Relaxed structures: Cmcm NiB(111) on P63mc GaN(10-10)

4 cells of NiB(111) on 4 of GaN(10-10), with [1-10] along [2-42-3]; the film is strained by +4.8% and +0.0% in the plane and −1.6% along its normal. The learned potential PET-MAD placed the film on the substrate, for up to three pairs of terminations. DFT then relaxed up to 6 Å on each side of the interface, with the rest of the substrate held and the rest of the film rigid, and the same atoms of each slab alone.

The interface (48 B, 56 Ga, 56 N and 48 Ni atoms), relaxed in r2SCAN+rVV10:
208
Lattice="6.3647 5.1828 0 -6.3647 5.1828 0 0 0 43.2" pbc="T T F"
N -3.182 3.224 6.742
N 0 3.224 6.742
N 3.183 3.224 6.742
N 0 8.407 6.742
Ga -3.184 5.015 7.006
Ga -0.001 5.015 7.006
Ga 3.181 5.015 7.006
Ga -0.001 10.198 7.006
Ga -1.59 2.605 7.546
Ga 1.593 2.605 7.546
Ga -1.59 7.788 7.546
Ga 1.593 7.788 7.546
N -4.774 5.841 7.62
N -1.592 5.841 7.62
N 1.591 5.841 7.62
N 4.773 5.841 7.62
N -1.59 3.223 9.467
N 1.592 3.223 9.467
Ga -4.774 5.163 9.521
Ga -1.592 5.163 9.521
Ga 1.59 5.163 9.521
Ga 4.773 5.163 9.521
N -1.59 8.406 9.467
N 1.592 8.406 9.467
N -0.002 0.646 10.384
Ga -3.181 2.606 10.374
Ga 0.001 2.606 10.374
Ga 3.184 2.606 10.374
N -3.184 5.829 10.384
N -0.002 5.829 10.384
N 3.18 5.829 10.384
Ga 0.001 7.788 10.374
Ga 0 0 12.223
N -3.182 3.23 12.223
N 0 3.23 12.223
N 3.182 3.23 12.223
Ga -3.182 5.183 12.223
Ga 0 5.183 12.223
Ga 3.182 5.183 12.223
N 0 8.413 12.223
Ga -1.591 2.591 13.142
Ga 1.591 2.591 13.142
N -4.774 5.822 13.142
N -1.591 5.822 13.142
N 1.591 5.822 13.142
N 4.774 5.822 13.142
Ga -1.591 7.774 13.142
Ga 1.591 7.774 13.142
N -1.591 3.23 14.979
N 1.591 3.23 14.979
Ga -4.774 5.183 14.979
Ga -1.591 5.183 14.979
Ga 1.591 5.183 14.979
Ga 4.774 5.183 14.979
N -1.591 8.413 14.979
N 1.591 8.413 14.979
N 0 0.639 15.898
Ga -3.182 2.591 15.898
Ga 0 2.591 15.898
Ga 3.182 2.591 15.898
N -3.182 5.822 15.898
N 0 5.822 15.898
N 3.182 5.822 15.898
Ga 0 7.774 15.898
Ga 0 0 17.735
N -3.182 3.23 17.735
N 0 3.23 17.735
N 3.182 3.23 17.735
Ga -3.182 5.183 17.735
Ga 0 5.183 17.735
Ga 3.182 5.183 17.735
N 0 8.413 17.735
Ga -1.591 2.591 18.654
Ga 1.591 2.591 18.654
N -4.774 5.822 18.654
N -1.591 5.822 18.654
N 1.591 5.822 18.654
N 4.774 5.822 18.654
Ga -1.591 7.774 18.654
Ga 1.591 7.774 18.654
N -1.579 3.231 20.489
N 1.602 3.233 20.479
Ga -4.768 5.183 20.485
Ga -1.594 5.187 20.498
Ga 1.577 5.18 20.473
Ga 4.778 5.182 20.49
N -1.593 8.415 20.492
N 1.588 8.414 20.492
N 0.009 0.64 21.405
Ga -3.177 2.595 21.386
Ga 0.021 2.591 21.391
N -3.19 5.822 21.409
N 0.005 5.823 21.413
N 3.164 5.825 21.378
Ga -3.182 7.763 21.405
Ga -0.007 7.77 21.404
N 0.067 3.248 23.218
N -3.154 3.259 23.207
Ga -6.291 5.18 23.242
Ga 3.107 5.151 23.174
N -0.021 8.433 23.243
N 3.172 3.229 23.25
Ga -3.196 5.214 23.284
Ga -0.021 5.196 23.265
N 4.735 5.869 23.959
Ga -1.545 2.714 24.124
N -1.595 5.835 24.107
N 1.59 5.872 24.15
Ga 1.613 7.898 24.128
Ga 1.602 2.532 24.206
N -4.776 5.792 24.236
Ga -1.594 7.753 24.214
B 4.671 5.697 25.334
B 1.54 6.005 25.634
B -1.529 3.525 26.139
Ni -1.805 5.616 26.113
B -3.081 7.425 26.187
Ni -0.352 1.905 26.358
Ni 2.951 4.434 26.355
Ni -4.371 5.679 26.423
Ni 1.429 8.038 26.414
B 1.657 2.709 26.567
B -3.185 3.903 26.624
Ni 0.337 4.36 26.64
B 0.084 6.484 26.623
Ni -1.318 8.13 26.649
Ni 3.536 6.962 26.663
B 4.898 5.174 26.829
B -2.917 5.213 27.875
B 1.873 3.898 27.978
B 0.252 7.752 27.968
B -1.258 1.265 28.061
Ni 0.045 9.929 28.143
Ni -1.592 3.505 28.202
Ni 1.605 6.07 28.208
Ni -3.198 7.428 28.217
Ni -0.99 6.048 28.499
Ni 0.61 2.183 28.591
Ni -4.154 3.495 28.6
Ni 3.805 4.788 28.639
B -4.479 5.679 28.609
B 0.298 4.368 28.717
B 3.498 6.962 28.741
B -1.281 8.258 28.728
B -2.626 3.066 29.992
B 0.548 5.66 29.954
B -4.231 6.919 29.963
B -1.013 9.536 29.977
Ni -1.311 1.381 30.141
Ni 1.859 3.955 30.113
Ni -2.909 5.263 30.057
Ni 0.276 7.846 30.116
Ni -0.739 3.931 30.526
Ni -5.513 5.226 30.526
Ni 2.443 6.522 30.526
Ni -2.331 7.818 30.526
B 0.575 2.243 30.673
B -4.198 3.539 30.673
B 3.758 4.835 30.673
B -1.016 6.13 30.673
B 0.809 3.503 31.932
B -3.965 4.799 31.932
B 3.991 6.095 31.932
B -0.782 7.39 31.932
Ni 2.124 1.812 32.078
Ni -2.65 3.107 32.078
Ni 5.306 4.403 32.078
Ni 0.533 5.699 32.078
Ni -0.483 1.786 32.509
Ni 2.699 4.377 32.509
Ni -2.075 5.673 32.509
Ni 1.108 8.264 32.509
B -0.771 3.993 32.625
B -5.545 5.288 32.625
B 2.411 6.584 32.625
B -2.362 7.88 32.625
B 1.066 1.375 33.902
B 4.248 3.966 33.902
B -0.525 5.262 33.902
B 2.657 7.854 33.902
Ni 0.741 3.542 34.002
Ni -4.033 4.838 34.002
Ni 3.923 6.133 34.002
Ni -0.85 7.429 34.002
Ni -1.811 3.527 34.39
Ni 1.372 6.118 34.39
Ni -3.402 7.414 34.39
Ni -0.219 10.005 34.39
B -0.507 1.869 34.634
B 2.675 4.461 34.634
B -2.099 5.756 34.634
B 1.084 8.348 34.634
Ni 1.043 1.393 35.997
Ni 4.225 3.985 35.997
Ni -0.548 5.28 35.997
Ni 2.634 7.872 35.997
B -0.286 3.113 36.053
B -5.059 4.409 36.053
B 2.897 5.704 36.053
B -1.877 7 36.053
Ni -1.525 1.353 36.29
Ni 1.657 3.945 36.29
Ni -3.116 5.24 36.29
Ni 0.066 7.832 36.29
B -1.913 3.568 36.469
B 1.27 6.16 36.469
B -3.504 7.455 36.469
B -0.322 10.046 36.469

The strained slab of Cmcm NiB(111) alone (48 B and 48 Ni atoms), relaxed in r2SCAN+rVV10:
96
Lattice="6.3647 5.1828 0 -6.3647 5.1828 0 0 0 24" pbc="T T F"
B -1.542 3.446 6.816
B 1.641 6.037 6.816
B -3.133 7.332 6.816
B 0.049 9.924 6.816
Ni -0.318 1.784 7.011
Ni 2.865 4.375 7.011
Ni -1.909 5.67 7.011
Ni 1.274 8.262 7.011
B 1.612 2.627 7.262
B -3.162 3.923 7.262
Ni 0.28 4.343 7.301
B 4.794 5.218 7.262
Ni -4.493 5.639 7.301
B 0.02 6.514 7.262
Ni 3.462 6.935 7.301
Ni -1.311 8.23 7.301
B -1.348 1.278 8.648
B 1.835 3.869 8.648
B -2.939 5.165 8.648
B 0.243 7.756 8.648
Ni -1.609 3.515 8.899
Ni 1.573 6.107 8.9
Ni -3.2 7.402 8.899
Ni -0.018 9.994 8.9
Ni 0.591 2.194 9.29
Ni -4.183 3.49 9.29
Ni 3.773 4.786 9.29
Ni -1 6.081 9.29
B 0.285 4.385 9.409
B -4.489 5.681 9.409
B 3.467 6.977 9.409
B -1.307 8.272 9.409
B 2.126 1.761 10.675
B -2.647 3.057 10.675
B 5.309 4.352 10.675
B 0.535 5.648 10.675
Ni -1.339 1.373 10.802
Ni 1.844 3.964 10.802
Ni -2.93 5.26 10.802
Ni 0.252 7.851 10.802
Ni -0.764 3.932 11.225
Ni -5.537 5.228 11.225
Ni 2.418 6.523 11.225
Ni -2.355 7.819 11.225
B 0.551 2.244 11.372
B -4.223 3.54 11.372
B 3.733 4.836 11.372
B -1.04 6.132 11.372
B 0.784 3.504 12.631
B -3.989 4.8 12.631
B 3.967 6.096 12.631
B -0.807 7.391 12.631
Ni 2.099 1.813 12.777
Ni -2.674 3.108 12.777
Ni 5.282 4.404 12.777
Ni 0.508 5.7 12.777
Ni -0.508 1.787 13.208
Ni 2.674 4.378 13.208
Ni -2.099 5.674 13.208
Ni 1.083 8.265 13.208
B -0.796 3.994 13.324
B -5.569 5.29 13.324
B 2.387 6.585 13.324
B -2.387 7.881 13.324
B 1.042 1.376 14.601
B 4.224 3.968 14.601
B -0.55 5.263 14.601
B 2.633 7.855 14.601
Ni 0.716 3.543 14.701
Ni -4.057 4.839 14.701
Ni 3.899 6.135 14.701
Ni -0.875 7.43 14.701
Ni -1.835 3.528 15.089
Ni 1.347 6.119 15.089
Ni -3.426 7.415 15.089
Ni -0.244 10.007 15.089
B -0.532 1.871 15.333
B 2.651 4.462 15.333
B -2.123 5.758 15.333
B 1.059 8.349 15.333
Ni 1.018 1.395 16.696
Ni 4.201 3.986 16.696
Ni -0.573 5.282 16.696
Ni 2.609 7.873 16.696
B -0.31 3.114 16.752
B -5.084 4.41 16.752
B 2.872 5.705 16.752
B -1.901 7.001 16.752
Ni -1.55 1.355 16.989
Ni 1.633 3.946 16.989
Ni -3.141 5.242 16.989
Ni 0.041 7.833 16.989
B -1.937 3.569 17.168
B 1.245 6.161 17.168
B -3.529 7.456 17.168
B -0.346 10.048 17.168
